Relaxed structures from a DFT study of Ti on an outer site of S in free-standing monolayer TiS3

They can include metastable forms and reference structures, such as a clean host or a free molecule. Learned potentials proposed many of the starting structures, and made any amorphous part.

A slab (S143Ti49, charge +1, net moment 3 μB), relaxed in r2SCAN+rVV10:
192
Lattice="20.407 0 0 0 20.027 0 0 0 22" pbc="T T F"
S 3.426 3.549 8.044
S 20.382 3.549 8.043
S 0.01 1.516 8.096
S 3.392 1.517 8.097
S 6.806 1.502 8.06
S 10.203 1.481 8.091
S 13.605 1.48 8.091
S 17.002 1.502 8.059
S 6.834 3.536 8.085
S 10.21 3.514 8.094
S 13.598 3.514 8.094
S 16.974 3.536 8.084
S 0.007 6.503 8.13
S 3.395 6.503 8.131
S 6.796 6.501 8.111
S 10.201 6.491 8.108
S 13.607 6.491 8.107
S 17.013 6.501 8.111
S 0 8.535 8.116
S 3.402 8.535 8.116
S 6.806 8.534 8.114
S 10.205 8.524 8.109
S 13.603 8.524 8.109
S 17.002 8.534 8.114
S 0.002 11.491 8.129
S 3.399 11.491 8.129
S 6.797 11.486 8.125
S 10.202 11.486 8.116
S 13.607 11.486 8.116
S 17.012 11.486 8.125
S 0.003 13.524 8.139
S 3.399 13.524 8.139
S 6.797 13.518 8.126
S 10.202 13.519 8.116
S 13.607 13.519 8.116
S 17.011 13.519 8.126
S 0.003 16.492 8.122
S 3.399 16.492 8.122
S 6.802 16.475 8.112
S 10.204 16.485 8.102
S 13.605 16.485 8.102
S 17.007 16.475 8.112
S 6.793 18.509 8.11
S 10.201 18.519 8.1
S 13.608 18.519 8.101
S 17.016 18.509 8.111
S 0.024 18.527 8.179
S 3.378 18.526 8.178
Ti 5.142 2.531 9.55
Ti 18.666 2.531 9.548
Ti 8.516 2.501 9.596
Ti 11.904 2.496 9.594
Ti 15.292 2.501 9.596
Ti 1.701 2.599 9.553
Ti 1.701 7.524 9.625
Ti 5.105 7.522 9.615
Ti 8.506 7.509 9.609
Ti 11.904 7.505 9.606
Ti 15.302 7.509 9.609
Ti 18.703 7.522 9.614
Ti 1.701 12.498 9.635
Ti 5.102 12.502 9.631
Ti 8.505 12.501 9.618
Ti 11.904 12.502 9.614
Ti 15.304 12.501 9.618
Ti 18.707 12.502 9.631
Ti 1.701 17.458 9.647
Ti 5.122 17.489 9.614
Ti 8.514 17.498 9.604
Ti 11.904 17.504 9.6
Ti 15.294 17.498 9.604
Ti 18.687 17.49 9.615
S 5.157 20.022 10.447
S 18.65 20.023 10.446
S 1.701 5.019 10.515
S 5.111 5.026 10.505
S 8.508 5.001 10.496
S 11.904 4.998 10.493
S 15.3 5.001 10.495
S 18.697 5.026 10.505
S 1.701 10.002 10.528
S 5.099 10.007 10.526
S 8.504 10.005 10.514
S 11.904 10.004 10.51
S 15.305 10.005 10.514
S 18.71 10.007 10.526
S 1.701 14.996 10.537
S 5.101 15 10.527
S 8.505 15.006 10.51
S 11.904 15.01 10.505
S 15.304 15.006 10.511
S 18.708 15 10.527
S 8.509 20.015 10.483
S 11.904 20.015 10.482
S 15.299 20.015 10.483
S 1.701 0.142 10.586
S 6.807 2.492 11.358
S 10.206 2.493 11.367
S 13.602 2.493 11.367
S 17.001 2.493 11.357
S 3.487 2.644 11.36
S 20.321 2.644 11.358
S 3.407 7.509 11.391
S 6.808 7.505 11.383
S 10.205 7.501 11.378
S 13.603 7.501 11.377
S 17 7.505 11.383
S 20.401 7.509 11.391
S 0.002 12.505 11.406
S 3.399 12.505 11.406
S 6.807 12.504 11.393
S 10.206 12.507 11.385
S 13.603 12.507 11.385
S 17.002 12.504 11.393
S 0.006 17.455 11.418
S 3.397 17.454 11.418
S 6.809 17.506 11.38
S 10.206 17.514 11.373
S 13.603 17.514 11.373
S 17 17.507 11.38
Ti 3.571 19.777 12.187
Ti 20.238 19.779 12.187
Ti 10.216 0 12.257
Ti 13.593 0.001 12.257
Ti 0 5.017 12.32
Ti 3.401 5.017 12.32
Ti 6.814 5.009 12.268
Ti 10.208 5.003 12.265
Ti 13.6 5.003 12.265
Ti 16.994 5.01 12.267
Ti 0.006 9.996 12.307
Ti 3.395 9.996 12.307
Ti 6.804 10.002 12.288
Ti 10.205 10.003 12.281
Ti 13.603 10.003 12.281
Ti 17.004 10.002 12.288
Ti -0.001 14.982 12.317
Ti 3.403 14.982 12.317
Ti 6.811 14.995 12.285
Ti 10.208 15.007 12.278
Ti 13.601 15.007 12.278
Ti 16.998 14.995 12.286
Ti 6.849 20.001 12.26
Ti 16.961 20.002 12.26
Ti 1.699 1.9 12.603
S 5.044 0.948 13.723
S 18.766 0.95 13.723
S 1.701 6.125 13.671
S 8.489 1.005 13.767
S 11.905 1.013 13.767
S 15.321 1.006 13.767
S 5.133 3.986 13.786
S 8.513 3.979 13.758
S 11.904 3.982 13.763
S 15.295 3.979 13.758
S 18.674 3.986 13.786
S 5.118 6.016 13.789
S 8.511 6.012 13.773
S 11.904 6.015 13.767
S 15.298 6.012 13.773
S 18.691 6.016 13.788
S 1.701 8.976 13.811
S 5.111 8.979 13.79
S 8.509 8.983 13.781
S 11.904 8.985 13.779
S 15.299 8.983 13.78
S 18.697 8.979 13.79
S 1.701 11.037 13.771
S 5.104 11.011 13.798
S 8.506 11.016 13.786
S 11.904 11.019 13.781
S 15.303 11.016 13.786
S 18.705 11.011 13.798
S 5.122 13.971 13.794
S 8.516 13.989 13.781
S 11.904 13.994 13.776
S 15.293 13.989 13.781
S 18.687 13.972 13.795
S 5.104 16.003 13.798
S 8.502 16.022 13.781
S 11.904 16.027 13.778
S 15.307 16.022 13.781
S 18.705 16.003 13.798
S 1.701 16.077 13.764
S 5.185 18.947 13.827
S 18.623 18.949 13.827
S 8.543 18.998 13.753
S 11.904 19.005 13.751
S 15.265 18.998 13.753
S 1.702 19.886 13.775
S 1.701 14.038 13.861
S 1.699 3.8 13.957

A slab (S143Ti49, charge +1, net moment 1 μB), relaxed in r2SCAN+rVV10:
192
Lattice="20.407 0 0 0 20.027 0 0 0 22" pbc="T T F"
S 6.801 1.497 8.015
S 10.202 1.478 8.045
S 13.608 1.478 8.045
S 17.01 1.497 8.015
S 6.845 3.531 8.03
S 10.215 3.511 8.049
S 13.597 3.511 8.05
S 16.967 3.531 8.032
S 3.431 3.558 7.99
S 20.379 3.557 7.991
S 0.021 1.526 8.062
S 3.383 1.527 8.062
S 0.006 6.509 8.095
S 3.395 6.509 8.095
S 6.799 6.513 8.061
S 10.203 6.497 8.061
S 13.606 6.497 8.061
S 17.009 6.513 8.06
S 0.001 8.541 8.082
S 3.402 8.541 8.082
S 6.81 8.545 8.071
S 10.208 8.53 8.063
S 13.603 8.531 8.063
S 17 8.546 8.072
S 0.001 11.493 8.098
S 3.402 11.493 8.097
S 6.798 11.492 8.093
S 10.202 11.493 8.082
S 13.607 11.493 8.082
S 17.011 11.493 8.093
S 0.006 13.525 8.121
S 3.397 13.525 8.121
S 6.794 13.524 8.099
S 10.201 13.526 8.083
S 13.609 13.526 8.083
S 17.016 13.525 8.099
S 3.405 16.489 8.09
S 6.801 16.476 8.087
S 10.204 16.488 8.071
S 13.606 16.488 8.071
S 17.009 16.477 8.087
S 20.405 16.489 8.09
S 6.779 18.51 8.09
S 10.197 18.522 8.069
S 13.613 18.522 8.069
S 17.031 18.511 8.09
S 0.043 18.522 8.189
S 3.36 18.521 8.19
Ti 5.145 2.542 9.503
Ti 11.905 2.492 9.55
Ti 18.665 2.541 9.504
Ti 1.702 2.63 9.522
Ti 8.517 2.498 9.551
Ti 15.293 2.498 9.551
Ti 1.701 7.527 9.589
Ti 5.116 7.529 9.571
Ti 8.513 7.516 9.563
Ti 11.905 7.51 9.562
Ti 15.297 7.516 9.564
Ti 18.693 7.53 9.571
Ti 1.701 12.49 9.608
Ti 5.106 12.5 9.604
Ti 8.508 12.506 9.586
Ti 11.905 12.509 9.58
Ti 15.302 12.507 9.586
Ti 18.704 12.501 9.604
Ti 1.701 17.401 9.639
Ti 5.124 17.484 9.597
Ti 8.514 17.501 9.575
Ti 11.905 17.509 9.567
Ti 15.295 17.502 9.576
Ti 18.686 17.485 9.598
S 5.141 5.042 10.435
S 8.513 5.006 10.444
S 11.905 5.001 10.444
S 15.298 5.006 10.445
S 18.668 5.041 10.434
S 5.141 20.024 10.426
S 8.502 20.016 10.449
S 11.905 20.015 10.446
S 15.306 20.015 10.449
S 18.667 20.024 10.426
S 1.701 5.032 10.483
S 1.701 10 10.501
S 5.102 10.007 10.492
S 8.506 10.009 10.476
S 11.905 10.009 10.47
S 15.303 10.009 10.477
S 18.707 10.007 10.492
S 1.701 14.972 10.518
S 5.101 14.992 10.505
S 8.505 15.007 10.482
S 11.905 15.013 10.475
S 15.305 15.008 10.482
S 18.709 14.992 10.506
S 1.702 0.226 10.615
S 6.815 2.498 11.315
S 10.209 2.495 11.324
S 13.602 2.495 11.324
S 16.995 2.498 11.316
S 3.503 2.687 11.306
S 20.31 2.684 11.309
S 6.816 7.511 11.341
S 10.208 7.505 11.334
S 13.602 7.505 11.335
S 16.994 7.511 11.341
S 10.206 17.517 11.344
S 13.603 17.517 11.344
S 3.411 7.504 11.357
S 20.399 7.505 11.357
S 0.002 12.492 11.383
S 3.401 12.492 11.383
S 6.811 12.503 11.364
S 10.208 12.51 11.353
S 13.602 12.51 11.353
S 16.999 12.504 11.364
S 0.009 17.434 11.406
S 3.394 17.43 11.406
S 6.811 17.506 11.358
S 16.998 17.507 11.358
Ti 10.216 0.006 12.223
Ti 13.593 0.005 12.223
Ti 3.477 5.024 12.21
Ti 6.844 5.015 12.223
Ti 10.216 5.004 12.218
Ti 13.594 5.003 12.219
Ti 16.966 5.013 12.223
Ti 20.331 5.022 12.207
Ti 10.209 10.005 12.243
Ti 13.601 10.005 12.243
Ti 10.21 15.012 12.248
Ti 13.6 15.012 12.248
Ti 3.58 19.733 12.169
Ti 20.229 19.742 12.17
Ti 6.85 20.005 12.232
Ti 16.959 20.005 12.233
Ti 3.408 9.995 12.27
Ti 6.814 10.003 12.253
Ti 16.996 10.003 12.253
Ti 20.402 9.996 12.27
Ti 3.408 14.964 12.298
Ti 6.816 14.994 12.26
Ti 16.993 14.994 12.261
Ti 20.401 14.966 12.298
Ti 1.706 1.849 12.502
S 5.036 0.951 13.688
S 8.487 1.011 13.737
S 11.904 1.019 13.732
S 15.32 1.011 13.737
S 18.77 0.953 13.691
S 5.147 3.988 13.72
S 8.523 3.981 13.714
S 11.906 3.984 13.719
S 15.29 3.98 13.716
S 18.669 3.989 13.723
S 1.696 5.873 13.714
S 5.128 6.02 13.735
S 8.522 6.015 13.732
S 11.904 6.017 13.723
S 15.285 6.015 13.732
S 18.677 6.021 13.732
S 1.703 8.95 13.745
S 8.513 8.982 13.743
S 11.905 8.986 13.742
S 15.297 8.983 13.744
S 11.904 11.02 13.745
S 11.905 13.997 13.746
S 11.905 16.031 13.749
S 8.547 19.004 13.723
S 11.905 19.011 13.717
S 15.263 19.004 13.724
S 5.115 8.978 13.757
S 18.697 8.979 13.759
S 1.7 10.986 13.786
S 5.11 11.01 13.762
S 8.51 11.016 13.752
S 15.298 11.016 13.752
S 18.698 11.011 13.761
S 1.702 14.009 13.831
S 5.13 13.967 13.778
S 8.522 13.989 13.753
S 15.288 13.99 13.754
S 18.68 13.967 13.779
S 1.701 16.046 13.755
S 5.104 15.998 13.771
S 8.503 16.023 13.755
S 15.306 16.024 13.755
S 18.705 15.999 13.772
S 5.192 18.95 13.821
S 18.619 18.951 13.82
S 1.703 19.916 13.767
S 1.713 3.839 14.01

A slab (S143Ti49, charge +1, net moment 1 μB), relaxed in r2SCAN+rVV10:
192
Lattice="20.407 0 0 0 20.027 0 0 0 22" pbc="T T F"
S 0.01 1.522 8.116
S 3.389 1.52 8.118
S 6.805 1.503 8.081
S 10.202 1.481 8.113
S 13.606 1.481 8.113
S 17.003 1.503 8.082
S 6.834 3.538 8.106
S 10.21 3.515 8.116
S 13.597 3.515 8.116
S 16.972 3.538 8.104
S 3.428 3.553 8.06
S 20.38 3.555 8.059
S 0.007 6.506 8.148
S 3.396 6.506 8.148
S 6.797 6.5 8.131
S 10.202 6.49 8.128
S 13.607 6.49 8.128
S 17.012 6.501 8.13
S -0.002 8.538 8.131
S 3.404 8.538 8.131
S 6.808 8.533 8.133
S 10.206 8.524 8.13
S 13.603 8.524 8.129
S 17 8.534 8.132
S 0.001 11.491 8.144
S 3.4 11.491 8.145
S 6.798 11.485 8.144
S 10.202 11.486 8.136
S 13.606 11.486 8.136
S 17.01 11.485 8.144
S 6.798 13.518 8.144
S 10.202 13.519 8.137
S 13.606 13.519 8.137
S 17.01 13.518 8.144
S 0.001 16.491 8.139
S 3.4 16.491 8.138
S 6.803 16.474 8.133
S 10.204 16.485 8.123
S 13.604 16.485 8.123
S 17.006 16.475 8.133
S 6.791 18.508 8.131
S 10.2 18.52 8.121
S 13.609 18.52 8.121
S 17.018 18.51 8.133
S 0.003 13.524 8.159
S 3.399 13.524 8.158
S 0.028 18.525 8.21
S 3.373 18.525 8.207
Ti 5.141 2.534 9.571
Ti 8.516 2.502 9.618
Ti 11.904 2.496 9.615
Ti 15.292 2.502 9.617
Ti 18.667 2.538 9.57
Ti 1.699 2.61 9.571
Ti 1.701 7.529 9.64
Ti 5.106 7.524 9.633
Ti 8.506 7.509 9.629
Ti 11.904 7.505 9.627
Ti 15.302 7.509 9.629
Ti 18.703 7.524 9.632
Ti 5.103 12.501 9.649
Ti 8.505 12.5 9.638
Ti 11.904 12.501 9.634
Ti 15.303 12.5 9.637
Ti 18.706 12.5 9.648
Ti 5.123 17.486 9.635
Ti 8.515 17.498 9.625
Ti 11.904 17.505 9.62
Ti 15.294 17.498 9.625
Ti 18.685 17.486 9.636
Ti 1.701 12.495 9.651
Ti 1.701 17.441 9.67
S 1.702 5.027 10.532
S 5.11 5.028 10.528
S 8.508 5 10.517
S 11.904 4.997 10.515
S 15.3 5.001 10.517
S 18.699 5.03 10.526
S 1.701 10.004 10.544
S 5.1 10.008 10.545
S 8.504 10.005 10.534
S 11.904 10.004 10.53
S 15.304 10.005 10.534
S 18.709 10.008 10.544
S 5.101 14.998 10.546
S 8.505 15.006 10.531
S 11.904 15.01 10.526
S 15.303 15.006 10.531
S 18.707 14.997 10.546
S 5.158 20.021 10.466
S 8.508 20.015 10.504
S 11.904 20.015 10.503
S 15.3 20.016 10.504
S 18.653 20.023 10.468
S 1.698 0.165 10.619
S 1.701 14.989 10.556
S 6.805 2.492 11.379
S 10.206 2.492 11.388
S 13.602 2.493 11.388
S 17.002 2.493 11.378
S 3.485 2.654 11.377
S 20.32 2.659 11.375
S 3.407 7.515 11.407
S 6.807 7.506 11.402
S 10.205 7.501 11.398
S 13.603 7.501 11.398
S 17.001 7.506 11.402
S 20.402 7.515 11.407
S 0.002 12.502 11.423
S 3.4 12.503 11.423
S 6.807 12.504 11.412
S 10.206 12.507 11.405
S 13.603 12.507 11.405
S 17.001 12.503 11.412
S 0.006 17.441 11.44
S 3.396 17.447 11.438
S 6.809 17.505 11.401
S 10.205 17.514 11.394
S 13.603 17.514 11.394
S 16.999 17.505 11.401
Ti 3.578 19.767 12.203
Ti 20.23 19.755 12.207
Ti 10.216 0.001 12.278
Ti 13.592 0.001 12.278
Ti 0.012 5.027 12.348
Ti 3.391 5.027 12.349
Ti 6.81 5.011 12.288
Ti 10.208 5.003 12.286
Ti 13.601 5.003 12.286
Ti 16.999 5.011 12.288
Ti 0.007 9.995 12.326
Ti 3.394 9.996 12.326
Ti 6.804 10.002 12.308
Ti 10.205 10.003 12.301
Ti 13.603 10.003 12.301
Ti 17.005 10.001 12.308
Ti -0.002 14.974 12.338
Ti 3.403 14.976 12.337
Ti 6.811 14.993 12.305
Ti 10.207 15.007 12.298
Ti 13.601 15.007 12.298
Ti 16.997 14.992 12.305
Ti 6.849 20.001 12.282
Ti 16.959 20.001 12.282
Ti 1.696 1.868 12.596
S 5.039 0.948 13.739
S 18.77 0.945 13.74
S 1.701 6.165 13.68
S 8.487 1.006 13.788
S 11.904 1.013 13.787
S 15.321 1.006 13.789
S 5.13 3.989 13.807
S 8.512 3.98 13.779
S 11.905 3.983 13.785
S 15.297 3.98 13.779
S 18.679 3.988 13.805
S 5.118 6.019 13.812
S 8.51 6.012 13.794
S 11.905 6.016 13.788
S 15.299 6.012 13.793
S 18.692 6.018 13.812
S 1.701 8.973 13.827
S 5.11 8.979 13.809
S 8.509 8.983 13.801
S 11.904 8.986 13.8
S 15.3 8.983 13.8
S 18.698 8.978 13.809
S 1.701 11.041 13.786
S 5.103 11.011 13.816
S 8.505 11.016 13.806
S 11.904 11.019 13.801
S 15.303 11.016 13.806
S 18.706 11.01 13.816
S 5.123 13.969 13.815
S 8.516 13.988 13.801
S 11.904 13.993 13.797
S 15.291 13.987 13.801
S 18.685 13.968 13.816
S 5.102 16.001 13.817
S 8.501 16.021 13.801
S 11.904 16.027 13.798
S 15.308 16.021 13.802
S 18.707 15.999 13.816
S 1.701 16.07 13.783
S 8.544 18.998 13.774
S 11.903 19.005 13.771
S 15.262 18.998 13.774
S 1.698 19.876 13.791
S 1.7 3.779 13.941
S 1.701 14.031 13.881
S 5.186 18.947 13.852
S 18.618 18.944 13.855

A slab (S143Ti49, charge +2, net moment 2 μB), relaxed in HSE06:
192
Lattice="20.373 0 0 0 20.0266 0 0 0 22" pbc="T T F"
S 6.786 1.503 8.008
S 10.185 1.48 8.025
S 13.585 1.481 8.024
S 16.985 1.496 8.013
S 6.827 3.528 8.016
S 10.196 3.504 8.022
S 13.579 3.505 8.024
S 16.946 3.52 8.006
S 3.425 3.564 7.988
S 20.35 3.565 7.983
S 6.782 6.516 8.043
S 10.179 6.509 8.028
S 13.571 6.515 8.019
S 16.964 6.547 7.998
S 0.007 8.55 8.032
S 6.792 8.538 8.046
S 10.182 8.532 8.03
S 13.567 8.538 8.02
S 16.959 8.568 8.023
S 3.409 16.472 8.049
S 10.176 18.514 8.044
S 13.59 18.518 8.047
S 0.022 1.543 8.077
S 3.377 1.541 8.078
S 0.001 6.529 8.052
S 3.39 6.523 8.058
S 3.403 8.544 8.06
S 3.397 11.491 8.062
S 6.788 11.491 8.066
S 10.184 11.501 8.054
S 13.58 11.506 8.05
S 16.976 11.508 8.056
S 20.368 11.496 8.063
S 0.008 13.517 8.088
S 3.391 13.512 8.093
S 6.78 13.513 8.068
S 10.179 13.523 8.054
S 13.58 13.529 8.051
S 16.985 13.529 8.066
S 6.792 16.474 8.065
S 10.186 16.49 8.051
S 13.583 16.494 8.052
S 16.975 16.481 8.069
S 20.354 16.477 8.051
S 6.761 18.497 8.064
S 17.007 18.503 8.068
S 0.047 18.498 8.169
S 3.347 18.494 8.165
Ti 8.511 2.498 9.513
Ti 11.884 2.493 9.509
Ti 15.259 2.5 9.513
Ti 5.145 2.551 9.481
Ti 18.628 2.553 9.474
Ti 1.701 2.665 9.497
Ti 1.702 7.539 9.536
Ti 5.104 7.529 9.538
Ti 8.495 7.521 9.52
Ti 11.877 7.521 9.51
Ti 15.258 7.536 9.502
Ti 18.646 7.557 9.495
Ti 8.491 12.505 9.543
Ti 11.881 12.513 9.535
Ti 15.271 12.515 9.537
Ti 8.499 17.497 9.537
Ti 11.883 17.508 9.53
Ti 15.268 17.502 9.54
Ti 1.698 12.48 9.558
Ti 5.097 12.492 9.56
Ti 18.668 12.502 9.553
Ti 1.696 17.348 9.579
Ti 5.114 17.468 9.556
Ti 18.654 17.473 9.562
S 18.58 5.061 10.337
S 18.648 0.002 10.404
S 5.124 5.047 10.415
S 8.51 5.004 10.399
S 11.887 5.001 10.395
S 15.26 5.009 10.388
S 1.704 5.065 10.439
S 8.49 10.01 10.436
S 11.881 10.014 10.425
S 15.27 10.018 10.426
S 18.67 10.015 10.439
S 8.489 15.009 10.445
S 11.883 15.018 10.437
S 15.277 15.015 10.445
S 5.118 20.021 10.394
S 8.483 20.018 10.413
S 11.882 20.02 10.41
S 15.282 20.023 10.417
S 1.698 9.998 10.458
S 5.093 10.002 10.455
S 1.697 14.949 10.472
S 5.094 14.984 10.466
S 18.673 14.99 10.466
S 1.689 0.246 10.599
S 6.795 2.495 11.267
S 10.19 2.496 11.274
S 13.581 2.498 11.274
S 16.979 2.508 11.269
S 3.469 2.722 11.268
S 20.315 2.748 11.272
S 3.4 7.5 11.316
S 6.807 7.512 11.293
S 10.193 7.508 11.278
S 13.576 7.51 11.27
S 16.956 7.522 11.264
S 20.353 7.527 11.279
S 3.394 12.482 11.328
S 6.798 12.5 11.313
S 10.189 12.512 11.3
S 13.577 12.515 11.298
S 16.966 12.507 11.305
S 20.371 12.487 11.324
S 0.02 17.408 11.348
S 3.378 17.401 11.346
S 6.795 17.505 11.307
S 10.186 17.52 11.295
S 13.578 17.523 11.296
S 16.971 17.512 11.311
Ti 20.225 5.098 12.054
Ti 3.55 19.695 12.123
Ti 20.21 19.707 12.145
Ti 10.195 0.005 12.175
Ti 13.566 0.006 12.176
Ti 3.461 5.029 12.22
Ti 6.846 5.041 12.165
Ti 10.206 5.017 12.164
Ti 13.566 5.009 12.159
Ti 16.916 5.023 12.153
Ti 3.4 9.987 12.224
Ti 6.802 10.003 12.208
Ti 10.191 10.01 12.192
Ti 13.575 10.012 12.187
Ti 16.962 10.011 12.194
Ti 20.364 10.002 12.216
Ti 3.402 14.94 12.249
Ti 20.366 14.947 12.249
Ti 6.803 14.984 12.214
Ti 10.191 15.009 12.201
Ti 13.575 15.011 12.202
Ti 16.963 14.99 12.214
Ti 6.83 19.999 12.184
Ti 16.933 20.006 12.191
Ti 1.706 1.809 12.521
S 4.996 0.927 13.622
S 18.751 0.947 13.627
S 5.257 3.986 13.634
S 8.553 3.996 13.637
S 18.73 4.045 13.634
S 15.234 6.022 13.646
S 18.581 6.06 13.615
S 8.459 1.005 13.673
S 11.876 1.017 13.668
S 15.292 1.009 13.673
S 11.911 3.997 13.65
S 15.296 3.998 13.65
S 1.574 5.791 13.673
S 5.077 5.998 13.724
S 8.494 6.018 13.675
S 11.874 6.021 13.652
S 1.7 8.945 13.673
S 5.113 8.972 13.686
S 8.505 8.99 13.68
S 11.889 8.995 13.673
S 15.274 8.993 13.671
S 18.668 8.999 13.697
S 1.685 10.969 13.725
S 5.092 10.993 13.708
S 8.493 11.012 13.689
S 11.882 11.018 13.678
S 15.268 11.016 13.679
S 18.656 11.02 13.678
S 5.122 13.956 13.713
S 8.507 13.99 13.692
S 11.883 14.001 13.685
S 15.26 13.993 13.691
S 18.646 13.972 13.723
S 1.697 16.009 13.695
S 5.089 15.978 13.71
S 8.486 16.013 13.693
S 11.882 16.025 13.688
S 15.28 16.016 13.694
S 18.677 15.993 13.699
S 8.526 19.007 13.657
S 11.881 19.019 13.655
S 15.235 19.012 13.661
S 1.707 19.842 13.737
S 1.697 13.984 13.758
S 5.183 18.937 13.75
S 18.572 18.956 13.772
S 2.041 3.822 14.017

A slab (S143Ti49, charge +2), relaxed in HSE06:
192
Lattice="20.373 0 0 0 20.0266 0 0 0 22" pbc="T T F"
S 20.326 3.559 7.935
S 6.773 1.497 8.031
S 10.167 1.48 8.038
S 13.564 1.48 8.027
S 16.954 1.509 7.985
S 20.368 1.54 8.041
S 6.811 3.518 8.041
S 10.172 3.504 8.041
S 13.548 3.504 8.025
S 16.903 3.534 7.99
S 3.44 3.553 7.996
S 6.795 6.543 8.029
S 10.189 6.515 8.04
S 13.585 6.515 8.04
S 10.188 8.538 8.041
S 13.577 8.538 8.044
S 3.374 1.534 8.051
S 0.014 6.514 8.098
S 3.39 6.522 8.088
S 16.989 6.526 8.055
S 0.004 8.536 8.084
S 3.388 8.543 8.077
S 16.975 8.548 8.061
S 6.797 8.564 8.059
S 0.007 11.491 8.102
S 3.401 11.497 8.1
S 6.79 11.507 8.086
S 10.19 11.504 8.076
S 13.59 11.503 8.077
S 16.99 11.497 8.093
S 0.011 13.513 8.124
S 3.391 13.518 8.123
S 6.783 13.528 8.099
S 10.188 13.526 8.076
S 13.593 13.525 8.078
S 16.995 13.518 8.099
S 0.006 16.474 8.097
S 3.411 16.486 8.105
S 6.788 16.481 8.097
S 10.191 16.489 8.071
S 13.593 16.489 8.071
S 16.994 16.477 8.089
S 6.766 18.504 8.096
S 10.185 18.513 8.064
S 13.604 18.512 8.064
S 17.022 18.5 8.093
S 0.055 18.497 8.188
S 3.358 18.509 8.197
Ti 18.62 2.569 9.427
Ti 5.105 2.536 9.49
Ti 8.496 2.497 9.535
Ti 11.875 2.492 9.518
Ti 15.251 2.502 9.509
Ti 1.68 2.645 9.513
Ti 5.115 7.548 9.534
Ti 8.503 7.533 9.528
Ti 11.886 7.522 9.526
Ti 15.271 7.527 9.529
Ti 11.894 17.506 9.547
Ti 1.695 7.528 9.577
Ti 18.665 7.534 9.554
Ti 1.702 12.484 9.597
Ti 5.101 12.502 9.588
Ti 8.499 12.512 9.564
Ti 11.89 12.513 9.557
Ti 15.282 12.507 9.567
Ti 18.677 12.495 9.592
Ti 1.702 17.385 9.621
Ti 5.119 17.482 9.596
Ti 8.509 17.498 9.559
Ti 15.28 17.498 9.558
Ti 18.665 17.473 9.587
S 5.127 0.009 10.421
S 5.177 5.04 10.371
S 8.498 5.005 10.412
S 11.871 5.002 10.406
S 15.247 5.011 10.398
S 18.637 5.065 10.41
S 11.886 10.014 10.446
S 8.491 20.016 10.431
S 11.891 20.015 10.422
S 15.296 20.016 10.42
S 18.67 20.02 10.406
S 1.704 5.044 10.48
S 1.701 9.996 10.495
S 5.096 10.012 10.476
S 8.495 10.016 10.454
S 15.279 10.014 10.456
S 18.679 10.006 10.482
S 1.708 14.969 10.516
S 5.096 14.999 10.503
S 8.495 15.012 10.47
S 11.891 15.017 10.459
S 15.287 15.011 10.47
S 18.684 14.988 10.5
S 1.702 0.22 10.611
S 16.95 2.501 11.248
S 20.194 2.734 11.245
S 6.787 2.497 11.293
S 10.186 2.493 11.29
S 13.568 2.495 11.277
S 3.414 7.518 11.325
S 6.81 7.514 11.296
S 10.19 7.508 11.291
S 13.572 7.51 11.291
S 16.955 7.517 11.305
S 20.362 7.498 11.344
S 6.806 12.506 11.336
S 10.195 12.514 11.322
S 13.582 12.513 11.323
S 16.973 12.503 11.341
S 6.811 17.509 11.336
S 10.198 17.52 11.315
S 13.59 17.521 11.314
S 16.981 17.51 11.333
S 3.457 2.66 11.375
S 0.005 12.486 11.364
S 3.4 12.49 11.362
S 0.026 17.401 11.391
S 3.39 17.444 11.404
Ti 3.563 5.081 12.089
Ti 20.222 19.69 12.127
Ti 10.218 -0.001 12.193
Ti 13.583 0.006 12.185
Ti 6.854 5.01 12.181
Ti 10.2 5.005 12.177
Ti 13.556 5.017 12.169
Ti 16.908 5.046 12.16
Ti 20.285 5.026 12.228
Ti 6.806 10.006 12.225
Ti 10.195 10.009 12.211
Ti 13.578 10.009 12.211
Ti 16.966 10.003 12.229
Ti 6.813 14.986 12.244
Ti 10.201 15.008 12.224
Ti 13.583 15.009 12.224
Ti 16.969 14.986 12.243
Ti 3.603 19.745 12.153
Ti 6.867 19.99 12.21
Ti 16.945 20.007 12.19
Ti 3.404 9.997 12.255
Ti 20.369 9.984 12.256
Ti -0.002 14.942 12.288
Ti 3.41 14.95 12.291
Ti 1.552 1.932 12.467
S 18.785 0.947 13.613
S 15.205 3.995 13.635
S 18.479 3.99 13.638
S 5.086 0.905 13.669
S 8.507 1.005 13.684
S 11.907 1.016 13.678
S 15.32 1.014 13.677
S 5.037 4.035 13.675
S 8.473 3.991 13.676
S 11.856 3.995 13.663
S 1.805 5.744 13.704
S 5.19 6.05 13.654
S 8.536 6.015 13.668
S 11.893 6.018 13.665
S 15.267 6.017 13.679
S 18.675 6 13.729
S 1.694 8.937 13.707
S 5.104 8.99 13.728
S 8.498 8.99 13.699
S 11.882 8.992 13.693
S 15.262 8.987 13.699
S 18.651 8.972 13.715
S 5.115 11.011 13.718
S 8.503 11.012 13.706
S 11.887 11.015 13.699
S 15.274 11.01 13.711
S 18.673 10.994 13.732
S 5.131 13.955 13.743
S 8.516 13.991 13.719
S 11.891 14.001 13.708
S 15.265 13.992 13.718
S 1.703 16.01 13.738
S 8.499 16.014 13.717
S 11.891 16.024 13.709
S 15.284 16.015 13.718
S 18.678 15.983 13.739
S 8.54 19.006 13.693
S 11.901 19.018 13.673
S 15.261 19.016 13.67
S 1.748 20.019 13.743
S 1.707 10.962 13.762
S 1.706 13.984 13.797
S 18.649 13.961 13.751
S 5.105 15.976 13.753
S 5.185 18.912 13.758
S 18.619 18.957 13.782
S 1.28 3.791 14.065
